Relaxed point defects in CaZnSi3O8 (P-1)

Each is one defect in a periodic cell, named by the atoms that it adds and removes. Nearby atoms may have rearranged, and its site needn't be the most stable one. Unless it was free, the lattice is the bulk crystal's, which may come from another functional.

One interstitial Ni atom (Ca12NiO96Si36Zn12, charge +1, atomic moments summing to 1 μB), relaxed in r2SCAN:
157
Lattice="10.7997 7.2896 0.0122 10.8407 -7.2682 0.0217 2.7165 6.2948 -12.8605" pbc="T T T"
O 8.067 6.948 -12.725
O 15.417 6.867 -12.718
O 22.74 6.916 -12.695
Ca 11.958 8.122 -12.553
Ca 19.108 8.142 -12.586
O 13.677 1.3 -11.606
O 13.489 4.453 -11.553
O 9.879 8.598 -11.625
O 17.067 8.625 -11.575
O 6.336 4.426 -11.492
O 20.74 4.495 -11.458
Si 12.26 0.549 -11.379
O 8.717 2.836 -11.405
Si 4.907 5.116 -11.391
Si 12.091 5.23 -11.434
Si 19.353 5.28 -11.389
Si 8.499 7.833 -11.408
Si 15.711 7.807 -11.398
O 12.251 10.192 -11.402
O 15.904 2.92 -11.306
O 11.048 1.611 -11.22
O 14.403 8.772 -11.247
O 18.129 1.617 -11.096
Ni 15.603 0.982 -11.028
O 10.907 4.252 -10.915
O 18.129 4.32 -10.912
O 14.556 11.411 -10.846
Si 10.149 2.857 -10.662
Si 17.364 2.954 -10.581
O 12.108 6.61 -10.61
O 19.341 6.684 -10.605
Si 13.666 10.095 -10.636
Zn 6.904 2.835 -10.494
Zn 14.031 2.974 -10.456
O 4.873 6.465 -10.502
Zn 10.434 10.137 -10.538
O 12.321 -0.494 -10.162
O 8.565 6.739 -10.219
O 15.771 6.745 -10.184
O 9.959 2.689 -9.07
O 17.18 2.825 -8.98
O 13.473 9.925 -9.046
Zn 11.638 6.57 -8.76
O 20.861 2.843 -8.66
Zn 18.875 6.625 -8.75
Si 12.061 -0.683 -8.574
Zn 15.295 -0.729 -8.598
O 6.456 2.846 -8.645
O 13.608 2.869 -8.613
Si 8.396 6.612 -8.615
Si 15.62 6.596 -8.582
O 11.222 -2.04 -8.393
O 7.534 5.286 -8.332
O 14.772 5.253 -8.325
O 7.66 7.961 -8.06
O 11.271 0.623 -8.016
O 14.873 7.922 -7.99
Si 20.83 4.256 -7.89
O 9.824 6.563 -7.871
O 17.061 6.556 -7.865
O 13.468 -0.721 -7.787
Si 10.005 1.636 -7.849
Si 17.236 1.694 -7.82
Si 6.41 4.231 -7.829
Si 13.592 4.267 -7.806
O 19.422 5.004 -7.82
Si 13.565 8.883 -7.819
O 8.635 0.85 -7.653
O 15.87 0.884 -7.657
O 4.975 4.925 -7.71
O 12.183 5.007 -7.73
O 12.217 8.061 -7.627
Ca 6.563 1.333 -6.702
Ca 10.177 8.627 -6.704
Ca 13.819 1.361 -6.647
O 3.054 2.534 -6.514
O 10.35 2.576 -6.544
O 17.566 2.594 -6.488
O 6.849 3.728 -6.3
O 14.002 3.773 -6.27
O 21.224 3.778 -6.343
Ca 14.148 -2.321 -6.078
Ca 10.516 4.979 -6.126
Ca 17.802 4.999 -6.124
O 12.087 -1.818 -5.12
O 4.893 1.294 -5.068
O 8.488 5.471 -5.126
O 15.741 5.463 -5.143
Si 10.695 -2.58 -5.036
O 7.26 -0.203 -4.958
O 12.145 1.312 -5.049
O 19.378 1.33 -5.035
Si 3.498 2.058 -4.979
Si 10.744 2.076 -5.005
Si 17.967 2.078 -4.956
Si 7.129 4.657 -4.974
O 9.43 -1.563 -4.885
O 14.504 -0.244 -4.915
Si 14.378 4.67 -4.945
O 10.896 7.003 -4.886
O 16.688 -1.616 -4.792
O 13.129 5.684 -4.668
O 9.548 1.099 -4.509
O 16.786 1.067 -4.488
O 13.115 8.381 -4.39
Si 8.705 -0.241 -4.254
Si 15.953 -0.28 -4.211
O 3.518 3.478 -4.22
O 10.725 3.473 -4.205
Si 12.326 6.998 -4.156
Zn 5.46 -0.278 -4.068
Zn 12.676 -0.279 -4.058
O 17.951 3.471 -4.15
Zn 9.053 7.005 -4.07
O 10.63 -3.682 -3.853
O 7.176 3.581 -3.771
O 14.461 3.554 -3.778
O 8.575 -0.393 -2.65
O 15.843 -0.415 -2.603
O 12.17 6.875 -2.514
Zn 10.277 3.347 -2.361
Si 10.642 -3.718 -2.255
Zn 14.04 -3.735 -2.334
Zn 17.542 3.479 -2.299
O 12.323 -0.35 -2.185
O 5.048 -0.282 -2.201
O 19.568 -0.233 -2.168
Si 7.046 3.441 -2.169
Si 14.298 3.395 -2.183
O 13.484 2.042 -1.907
O 6.099 2.182 -1.878
O 10.048 -5.183 -1.812
O 12.132 -3.674 -1.646
O 9.83 -2.49 -1.618
O 13.508 4.713 -1.62
O 6.421 4.839 -1.577
O 8.487 3.326 -1.46
Si 15.951 -1.466 -1.386
Si 8.598 -1.446 -1.432
Si 4.962 1.121 -1.414
Si 12.294 1.057 -1.402
Si 19.567 1.15 -1.356
O 3.518 1.818 -1.447
O 15.725 3.402 -1.436
Si 12.218 5.658 -1.404
O 7.232 -2.237 -1.256
O 10.885 1.804 -1.347
O 18.197 1.95 -1.264
O 10.837 4.9 -1.29
O 14.615 -2.306 -1.175
Ca 12.226 -5.818 -0.787
Ca 5.234 -1.791 -0.266
Ca 8.783 5.434 -0.31
Ca 12.54 -1.819 -0.233
O 1.714 -0.732 -0.063
O 8.949 -0.547 -0.103
O 16.256 -0.521 -0.08

One interstitial Ni atom (Ca12NiO96Si36Zn12, charge +3, atomic moments summing to 0.9 μB), loosely relaxed in r2SCAN:
157
Lattice="10.7997 7.2896 0.0122 10.8407 -7.2682 0.0217 2.7165 6.2948 -12.8605" pbc="T T T"
O 7.965 6.906 -12.707
O 15.399 6.892 -12.717
O 22.914 6.971 -12.695
Ca 11.813 8.143 -12.57
Ca 19.06 8.091 -12.618
O 13.436 4.487 -11.581
O 17.084 8.63 -11.58
O 9.6 8.724 -11.597
O 13.942 1.215 -11.508
O 20.823 4.554 -11.47
Si 12.427 0.556 -11.355
O 8.801 2.733 -11.43
O 6.331 4.42 -11.446
Si 4.905 5.122 -11.422
Si 12.036 5.278 -11.449
Si 19.394 5.256 -11.408
Si 8.342 7.779 -11.38
Si 15.719 7.827 -11.397
O 12.232 10.151 -11.387
O 11.348 1.753 -11.224
O 15.869 2.912 -11.226
O 14.447 8.823 -11.221
Ni 15.78 1.032 -11.097
O 17.763 1.4 -11.018
O 18.266 4.148 -10.968
O 10.859 4.314 -10.898
O 14.494 11.49 -10.881
Si 10.233 2.846 -10.687
O 4.892 6.543 -10.583
O 19.301 6.636 -10.599
O 12.057 6.668 -10.64
Si 13.664 10.12 -10.635
Zn 6.976 2.808 -10.498
Si 17.354 2.949 -10.512
Zn 13.948 3.064 -10.453
Zn 10.416 10.17 -10.539
O 8.515 6.709 -10.197
O 15.789 6.744 -10.198
O 12.372 -0.48 -10.146
O 10.027 2.625 -9.106
O 13.501 9.982 -9.038
O 17.227 2.878 -8.92
Zn 11.659 6.602 -8.77
O 20.859 2.845 -8.658
Zn 18.868 6.619 -8.743
Si 12.092 -0.694 -8.561
Zn 15.309 -0.742 -8.624
O 6.523 2.837 -8.648
O 13.598 2.879 -8.625
Si 8.408 6.616 -8.583
Si 15.626 6.606 -8.595
O 11.228 -2.037 -8.416
O 7.596 5.271 -8.258
O 14.761 5.268 -8.349
O 11.314 0.604 -7.968
O 18.49 0.693 -8.028
O 14.893 7.943 -8.01
Si 10.036 1.615 -7.854
Si 20.851 4.262 -7.888
O 17.061 6.542 -7.864
O 9.848 6.609 -7.871
O 13.503 -0.748 -7.786
Si 17.237 1.697 -7.791
Si 6.446 4.217 -7.826
Si 13.591 4.281 -7.811
O 5.004 4.917 -7.778
O 19.427 4.988 -7.835
Si 13.594 8.915 -7.832
O 8.658 0.835 -7.664
O 15.851 0.908 -7.739
O 12.178 5.02 -7.749
O 12.242 8.092 -7.649
Ca 6.565 1.319 -6.692
Ca 13.804 1.359 -6.655
Ca 10.226 8.636 -6.665
O 10.346 2.582 -6.558
O 3.074 2.544 -6.51
O 17.545 2.57 -6.445
O 6.81 3.714 -6.281
O 14.011 3.768 -6.291
O 21.251 3.794 -6.346
Ca 10.471 4.984 -6.169
Ca 14.192 -2.318 -6.072
Ca 17.805 4.99 -6.12
Si 10.716 -2.544 -5.051
O 12.111 -1.785 -5.134
O 15.759 5.436 -5.128
O 8.456 5.454 -5.085
O 7.251 -0.212 -4.973
O 4.88 1.279 -5.048
O 12.132 1.344 -5.028
O 19.394 1.318 -5.01
Si 3.485 2.049 -4.975
Si 10.716 2.088 -5.013
Si 7.09 4.637 -4.951
Si 14.387 4.649 -4.956
O 9.446 -1.534 -4.915
O 14.501 -0.209 -4.921
Si 17.975 2.055 -4.924
O 10.888 6.974 -4.903
O 16.646 -1.633 -4.78
O 13.146 5.674 -4.694
O 9.522 1.119 -4.514
O 16.816 1.035 -4.434
O 13.09 8.377 -4.396
Si 8.694 -0.235 -4.268
Si 15.934 -0.285 -4.188
O 3.51 3.467 -4.206
O 10.697 3.486 -4.206
Si 12.325 6.972 -4.189
Zn 5.464 -0.293 -4.062
Zn 12.682 -0.25 -4.054
O 17.984 3.446 -4.113
Zn 9.056 6.985 -4.045
O 10.643 -3.635 -3.861
O 14.454 3.521 -3.801
O 7.132 3.551 -3.757
O 8.556 -0.395 -2.667
O 15.781 -0.428 -2.585
O 12.168 6.837 -2.544
Zn 10.253 3.338 -2.36
Si 10.631 -3.68 -2.268
Zn 14.022 -3.717 -2.329
Zn 17.559 3.437 -2.263
O 5.022 -0.296 -2.2
O 12.264 -0.317 -2.189
Si 7.011 3.43 -2.154
Si 14.3 3.374 -2.205
O 19.604 -0.227 -2.129
O 10.035 -5.152 -1.862
O 13.416 2.071 -1.917
O 6.116 2.136 -1.828
O 12.116 -3.676 -1.638
O 9.837 -2.456 -1.602
O 13.572 4.726 -1.629
O 6.344 4.808 -1.582
O 15.727 3.342 -1.459
O 8.462 3.364 -1.452
Si 15.897 -1.485 -1.375
Si 8.574 -1.435 -1.442
Si 4.939 1.103 -1.413
Si 12.244 1.086 -1.387
O 3.502 1.826 -1.442
Si 12.256 5.63 -1.422
O 7.221 -2.247 -1.264
Si 19.603 1.165 -1.328
O 10.818 1.806 -1.313
O 10.885 4.863 -1.28
O 18.221 1.932 -1.185
O 14.546 -2.299 -1.141
Ca 12.184 -5.883 -0.989
Ca 5.205 -1.84 -0.293
Ca 12.456 -1.773 -0.292
Ca 8.85 5.444 -0.306
O 1.763 -0.718 -0.101
O 16.234 -0.551 -0.072
O 8.892 -0.515 -0.119

One interstitial F atom (Ca12FO96Si36Zn12, charge -1), loosely relaxed in r2SCAN:
157
Lattice="10.7997 7.2896 0.0122 10.8407 -7.2682 0.0217 2.7165 6.2948 -12.8605" pbc="T T T"
O 8.221 6.891 -12.729
O 15.437 6.893 -12.738
O 21.889 7.086 -12.717
Ca 15.327 0.722 -12.604
Ca 19.344 8.121 -12.551
Ca 11.941 8.17 -12.558
F 13.255 -0.852 -12.313
O 13.379 1.43 -11.638
O 9.91 8.601 -11.561
O 17.166 8.595 -11.598
Si 12.123 0.412 -11.527
O 20.696 4.438 -11.508
O 13.534 4.529 -11.478
O 15.844 2.827 -11.417
O 8.728 2.907 -11.366
O 6.413 4.446 -11.388
Si 4.997 5.182 -11.419
Si 19.291 5.198 -11.432
Si 12.115 5.255 -11.395
Si 8.536 7.811 -11.403
Si 15.785 7.821 -11.425
O 12.298 10.201 -11.354
O 18.119 1.547 -11.205
O 14.505 8.823 -11.247
O 10.914 1.559 -11.113
O 18.083 4.211 -10.965
O 10.952 4.258 -10.865
O 14.606 11.471 -10.94
Si 17.281 2.839 -10.689
Si 13.752 10.146 -10.658
Si 10.16 2.87 -10.607
O 4.905 6.59 -10.642
O 19.288 6.58 -10.605
O 12.1 6.659 -10.604
Zn 6.933 2.807 -10.481
Zn 13.992 2.869 -10.535
Zn 10.449 10.167 -10.515
O 12.064 -0.559 -10.208
O 8.591 6.725 -10.206
O 15.809 6.766 -10.2
O 17.13 2.707 -9.08
O 13.602 9.999 -9.053
O 9.946 2.771 -8.997
Zn 15.297 -0.718 -8.768
Zn 11.674 6.599 -8.749
Zn 18.913 6.588 -8.746
Si 12.022 -0.658 -8.615
O 6.466 2.827 -8.62
O 13.652 2.874 -8.649
O 20.896 2.875 -8.618
Si 8.422 6.589 -8.608
Si 15.651 6.611 -8.604
O 7.598 5.241 -8.319
O 14.823 5.261 -8.334
O 11.201 -1.994 -8.244
O 7.655 7.918 -8.055
O 11.335 0.69 -7.98
O 14.889 7.923 -8.003
O 13.478 -0.722 -7.913
Si 17.207 1.639 -7.874
O 9.857 6.566 -7.866
O 17.086 6.58 -7.871
Si 10.034 1.665 -7.827
Si 6.422 4.233 -7.834
Si 13.639 4.264 -7.845
Si 20.834 4.26 -7.8
O 5.004 4.969 -7.768
Si 13.617 8.929 -7.847
O 8.687 0.826 -7.665
O 15.849 0.828 -7.683
O 12.234 5.021 -7.745
O 19.412 4.985 -7.744
O 12.242 8.144 -7.678
Ca 6.633 1.336 -6.696
Ca 13.784 1.338 -6.728
Ca 10.182 8.62 -6.699
O 17.538 2.57 -6.561
O 3.127 2.562 -6.531
O 10.329 2.581 -6.49
O 6.832 3.741 -6.289
O 21.224 3.737 -6.26
O 14.049 3.752 -6.309
Ca 17.732 4.987 -6.15
Ca 14.151 -2.31 -6.139
Ca 10.563 4.974 -6.119
O 8.506 5.492 -5.167
O 15.686 5.524 -5.159
O 12.12 -1.873 -5.077
O 4.973 1.348 -5.071
O 7.3 -0.253 -4.95
O 14.492 -0.264 -4.976
O 12.151 1.32 -5.043
O 19.348 1.345 -5.048
Si 3.545 2.057 -4.994
Si 10.742 2.072 -4.954
Si 17.928 2.084 -5.011
Si 7.151 4.675 -4.97
Si 14.361 4.66 -4.974
Si 10.734 -2.645 -4.934
O 10.899 7.04 -4.945
O 9.485 -1.61 -4.789
O 16.703 -1.607 -4.783
O 13.049 5.611 -4.753
O 16.743 1.073 -4.553
O 9.562 1.064 -4.479
O 13.199 8.295 -4.517
O 17.887 3.517 -4.27
Si 8.732 -0.285 -4.213
Si 15.928 -0.275 -4.238
O 3.479 3.441 -4.18
O 10.714 3.466 -4.15
Si 12.333 6.978 -4.207
Zn 5.483 -0.25 -4.072
Zn 12.687 -0.285 -4.065
Zn 9.071 7.024 -4.078
O 14.504 3.548 -3.81
O 7.244 3.614 -3.757
O 10.704 -3.733 -3.736
O 8.581 -0.424 -2.611
O 15.755 -0.408 -2.64
O 12.183 6.876 -2.601
Zn 17.45 3.569 -2.416
Zn 13.931 -3.86 -2.282
Zn 10.317 3.489 -2.277
O 5.106 -0.273 -2.208
O 12.267 -0.3 -2.205
O 19.561 -0.27 -2.186
Si 14.306 3.418 -2.205
Si 10.616 -3.837 -2.121
Si 7.072 3.493 -2.147
O 6.237 2.139 -1.876
O 13.489 2.06 -1.94
O 17.856 1.817 -1.75
O 9.716 -5.114 -1.739
O 13.501 4.732 -1.724
O 17.103 -2.464 -1.619
O 9.966 -2.445 -1.558
O 12.082 -3.912 -1.463
Si 19.269 1.146 -1.47
Si 8.661 -1.481 -1.393
Si 15.833 -1.474 -1.426
Si 5.063 1.118 -1.392
Si 12.291 1.099 -1.41
O 8.503 3.482 -1.404
O 15.71 3.47 -1.423
Si 12.3 5.77 -1.42
O 3.639 1.838 -1.301
O 10.894 1.875 -1.322
O 7.314 -2.317 -1.236
O 14.472 -2.285 -1.25
O 10.93 4.996 -1.192
Ca 12.432 -1.834 -0.271
Ca 5.271 -1.806 -0.221
O 2.047 -0.674 -0.144
O 16.167 -0.559 -0.101
O 8.957 -0.548 -0.073
Ca 8.984 5.657 -0.138

One interstitial F atom (Ca12FO96Si36Zn12, charge +1), loosely relaxed in r2SCAN:
157
Lattice="10.7997 7.2896 0.0122 10.8407 -7.2682 0.0217 2.7165 6.2948 -12.8605" pbc="T T T"
Ca 15.569 0.907 -12.676
O 8.16 6.873 -12.749
O 15.375 6.879 -12.725
O 22.65 6.876 -12.695
Ca 11.888 8.097 -12.584
Ca 19.112 8.111 -12.61
O 13.607 1.244 -11.563
O 6.348 4.32 -11.581
Si 4.932 4.985 -11.598
O 9.833 8.63 -11.61
O 17.083 8.586 -11.602
O 13.506 4.419 -11.462
O 20.759 4.494 -11.472
Si 19.345 5.237 -11.458
Si 12.206 0.504 -11.39
O 8.716 2.825 -11.412
O 15.87 2.914 -11.388
Si 12.111 5.193 -11.396
Si 8.478 7.815 -11.437
Si 15.717 7.793 -11.405
O 12.243 10.165 -11.393
O 10.974 1.542 -11.205
O 18.011 1.511 -11.246
O 14.454 8.812 -11.226
O 18.15 4.212 -11.091
O 10.904 4.221 -10.906
O 14.518 11.481 -10.92
Si 10.143 2.828 -10.655
Si 17.326 2.896 -10.708
F 5.014 6.393 -10.749
Si 13.667 10.11 -10.656
O 12.072 6.605 -10.616
O 19.275 6.615 -10.63
Zn 6.944 2.756 -10.507
Zn 10.411 10.153 -10.509
Zn 14.088 2.814 -10.448
O 12.272 -0.555 -10.166
O 15.775 6.726 -10.198
O 8.523 6.754 -10.221
O 9.936 2.66 -9.062
O 17.333 2.886 -9.083
O 13.534 10.011 -9.055
O 15.506 0.925 -8.984
Zn 11.612 6.621 -8.765
Zn 18.845 6.561 -8.769
Zn 15.138 -0.901 -8.678
O 6.454 2.798 -8.676
Si 12.006 -0.737 -8.584
O 20.812 2.812 -8.622
O 13.462 2.91 -8.647
Si 8.353 6.6 -8.625
Si 15.605 6.585 -8.597
O 11.153 -2.076 -8.404
O 7.595 5.198 -8.378
O 14.721 5.27 -8.333
O 18.268 0.558 -8.053
O 11.283 0.606 -7.993
O 14.894 7.946 -8.033
Si 17.306 1.829 -7.885
Si 6.435 4.187 -7.875
O 17.04 6.526 -7.865
O 9.775 6.65 -7.875
Si 13.607 8.929 -7.854
O 13.407 -0.822 -7.779
Si 9.987 1.602 -7.847
Si 20.79 4.223 -7.843
Si 13.524 4.293 -7.833
O 4.999 4.91 -7.801
O 19.392 4.982 -7.77
O 8.629 0.793 -7.671
O 12.131 5.067 -7.718
O 12.246 8.127 -7.683
O 15.755 1.354 -7.568
Ca 6.57 1.289 -6.695
Ca 13.563 1.382 -6.744
Ca 10.265 8.632 -6.636
O 10.311 2.546 -6.538
O 3.124 2.566 -6.546
O 17.716 2.633 -6.535
O 6.817 3.708 -6.331
O 13.956 3.754 -6.311
O 21.237 3.765 -6.3
Ca 10.446 4.971 -6.165
Ca 17.802 4.999 -6.092
Ca 14.184 -2.325 -6.031
O 15.724 5.43 -5.177
O 8.42 5.5 -5.174
O 12.113 -1.803 -5.134
O 4.9 1.271 -5.068
Si 10.744 -2.601 -4.985
O 14.481 -0.194 -4.967
O 12.095 1.342 -5.007
O 19.425 1.329 -5.022
Si 3.505 2.041 -5.008
Si 10.682 2.083 -4.977
Si 18.014 2.068 -4.988
Si 14.349 4.648 -4.991
Si 7.08 4.66 -5.011
O 10.87 6.974 -4.965
O 16.604 -1.643 -4.881
O 7.271 -0.25 -4.928
O 9.461 -1.604 -4.828
O 13.114 5.68 -4.765
O 16.811 1.038 -4.627
O 9.506 1.084 -4.487
O 13.083 8.368 -4.531
Si 15.938 -0.266 -4.28
Si 8.713 -0.284 -4.215
O 3.506 3.442 -4.214
O 17.936 3.446 -4.165
O 10.64 3.496 -4.209
Si 12.31 6.987 -4.246
Zn 5.442 -0.323 -4.092
Zn 12.68 -0.259 -4.061
Zn 9.059 6.984 -4.067
O 10.793 -3.686 -3.787
O 7.146 3.599 -3.8
O 14.418 3.559 -3.798
O 15.874 -0.414 -2.673
O 8.615 -0.45 -2.613
O 12.158 6.872 -2.637
Zn 13.994 -3.795 -2.331
Zn 10.302 3.423 -2.335
Zn 17.559 3.415 -2.309
Si 10.711 -3.833 -2.182
O 5.095 -0.342 -2.216
O 12.276 -0.3 -2.203
O 19.533 -0.293 -2.178
Si 7.052 3.431 -2.198
Si 14.282 3.431 -2.196
O 9.91 -5.189 -1.861
O 6.258 2.062 -1.919
O 13.47 2.078 -1.888
O 9.992 -2.501 -1.576
O 6.305 4.754 -1.603
O 13.497 4.756 -1.647
O 12.166 -3.863 -1.482
O 8.492 3.397 -1.479
O 15.72 3.424 -1.464
Si 12.225 5.752 -1.49
Si 8.699 -1.523 -1.41
Si 15.897 -1.473 -1.448
Si 5.07 1.069 -1.443
Si 12.267 1.097 -1.405
Si 19.522 1.1 -1.371
O 3.667 1.835 -1.408
O 14.513 -2.243 -1.27
O 18.113 1.847 -1.301
O 10.865 1.859 -1.329
O 10.868 4.965 -1.254
O 7.35 -2.35 -1.244
Ca 5.346 -1.837 -0.297
Ca 12.432 -1.799 -0.26
Ca 8.802 5.451 -0.3
O 1.784 -0.63 -0.152
O 8.997 -0.599 -0.084
O 16.266 -0.539 -0.145

One interstitial F atom (Ca12FO96Si36Zn12, atomic moments summing to 0.9 μB), loosely relaxed in r2SCAN:
157
Lattice="10.7997 7.2896 0.0122 10.8407 -7.2682 0.0217 2.7165 6.2948 -12.8605" pbc="T T T"
O 15.379 6.888 -12.733
O 22.662 6.93 -12.71
O 8.139 6.96 -12.73
Ca 11.885 8.146 -12.554
Ca 19.065 8.095 -12.569
Ca 15.614 0.868 -12.484
O 13.552 1.363 -11.569
O 17.033 8.644 -11.594
O 9.835 8.663 -11.576
O 6.328 4.48 -11.52
O 13.47 4.482 -11.471
O 20.722 4.511 -11.511
Si 12.183 0.561 -11.397
O 8.664 2.86 -11.409
O 15.917 3.023 -11.396
Si 4.904 5.202 -11.442
Si 12.06 5.232 -11.406
Si 19.299 5.229 -11.358
Si 15.688 7.816 -11.406
Si 8.476 7.857 -11.388
O 12.235 10.21 -11.407
O 10.915 1.565 -11.221
O 14.387 8.785 -11.239
O 18.018 1.538 -11.097
O 14.545 11.459 -10.957
O 10.874 4.236 -10.93
Si 10.093 2.853 -10.664
Si 13.67 10.142 -10.678
Si 17.31 2.919 -10.573
O 18.202 4.26 -10.638
O 4.86 6.585 -10.619
O 12.037 6.627 -10.608
O 19.308 6.655 -10.597
Zn 6.85 2.877 -10.534
Zn 14.091 2.912 -10.491
Zn 10.413 10.205 -10.516
O 12.242 -0.514 -10.192
O 8.578 6.744 -10.218
O 15.777 6.736 -10.21
O 9.929 2.708 -9.062
O 13.509 10.001 -9.078
O 17.017 2.701 -8.992
Zn 15.28 -0.726 -8.741
O 6.466 2.843 -8.669
Zn 11.656 6.57 -8.741
Zn 18.886 6.565 -8.735
Si 12.051 -0.669 -8.595
O 13.673 2.851 -8.633
O 20.874 2.877 -8.624
Si 8.406 6.61 -8.616
Si 15.629 6.604 -8.605
O 11.185 -1.999 -8.345
O 7.552 5.277 -8.348
O 14.775 5.273 -8.324
O 14.884 7.947 -8.057
O 7.667 7.955 -8.051
O 11.312 0.67 -8.026
Si 10.013 1.64 -7.854
Si 6.405 4.236 -7.866
O 9.836 6.558 -7.873
O 17.06 6.557 -7.868
Si 13.592 8.925 -7.878
O 13.474 -0.729 -7.843
Si 17.185 1.618 -7.808
Si 13.62 4.246 -7.831
Si 20.84 4.266 -7.812
O 4.974 4.941 -7.791
O 12.196 4.97 -7.759
O 8.666 0.814 -7.667
O 19.421 4.992 -7.704
O 12.24 8.107 -7.68
O 15.864 0.755 -7.602
Ca 6.621 1.332 -6.717
Ca 13.824 1.335 -6.679
Ca 10.188 8.623 -6.713
O 3.117 2.56 -6.572
O 17.484 2.528 -6.468
O 10.324 2.571 -6.532
O 6.82 3.742 -6.33
O 14.045 3.746 -6.296
O 21.286 3.761 -6.281
Ca 14.209 -2.295 -6.1
Ca 10.525 4.972 -6.135
Ca 17.741 4.954 -6.108
O 12.144 -1.778 -5.152
O 8.466 5.502 -5.173
O 4.947 1.308 -5.108
O 12.164 1.345 -5.062
O 19.386 1.352 -5.052
O 15.703 5.49 -5.134
Si 10.791 -2.597 -4.974
O 7.305 -0.263 -4.961
Si 3.528 2.036 -5.048
Si 10.742 2.071 -4.995
Si 7.139 4.64 -4.989
Si 14.35 4.668 -4.969
O 10.878 7.025 -4.964
O 14.532 -0.243 -4.878
Si 17.948 2.039 -4.94
O 9.494 -1.63 -4.786
O 13.055 5.643 -4.8
O 16.662 -1.69 -4.723
O 9.582 1.046 -4.509
O 13.158 8.319 -4.538
O 16.848 0.976 -4.384
Si 8.741 -0.293 -4.232
O 3.485 3.428 -4.242
O 10.702 3.467 -4.194
Si 12.315 6.984 -4.239
Zn 5.491 -0.26 -4.082
Si 15.954 -0.339 -4.117
Zn 12.705 -0.244 -4.069
O 17.899 3.441 -4.149
Zn 9.059 7.018 -4.084
O 7.305 3.495 -3.854
O 10.88 -3.656 -3.754
O 14.421 3.592 -3.767
O 8.587 -0.423 -2.627
O 12.181 6.866 -2.634
O 15.759 -0.475 -2.507
Zn 13.843 -3.908 -2.399
Zn 10.327 3.45 -2.328
Zn 17.536 3.416 -2.28
Si 10.686 -3.801 -2.158
O 5.118 -0.253 -2.21
O 12.257 -0.272 -2.215
O 19.559 -0.26 -2.189
Si 7.111 3.465 -2.245
Si 14.277 3.469 -2.163
O 9.795 -5.102 -1.904
O 13.441 2.122 -1.879
O 6.205 2.178 -1.913
O 6.444 4.906 -1.874
O 14.322 -2.106 -1.663
O 9.99 -2.44 -1.575
O 13.532 4.807 -1.604
O 8.515 3.411 -1.456
O 12.116 -3.876 -1.41
Si 8.667 -1.486 -1.418
Si 12.259 1.123 -1.4
Si 19.484 1.124 -1.376
Si 5.055 1.151 -1.422
O 3.616 1.86 -1.383
O 15.71 3.435 -1.431
Si 12.25 5.798 -1.424
Si 15.903 -1.662 -1.291
O 18.047 1.817 -1.283
O 10.847 1.861 -1.323
O 7.328 -2.327 -1.241
O 10.895 4.982 -1.245
Ca 5.276 -1.787 -0.274
Ca 12.324 -1.774 -0.271
Ca 8.832 5.489 -0.296
F 15.714 -3.008 -0.205
O 1.778 -0.569 -0.114
O 8.959 -0.557 -0.092
O 16.081 -0.601 -0.025
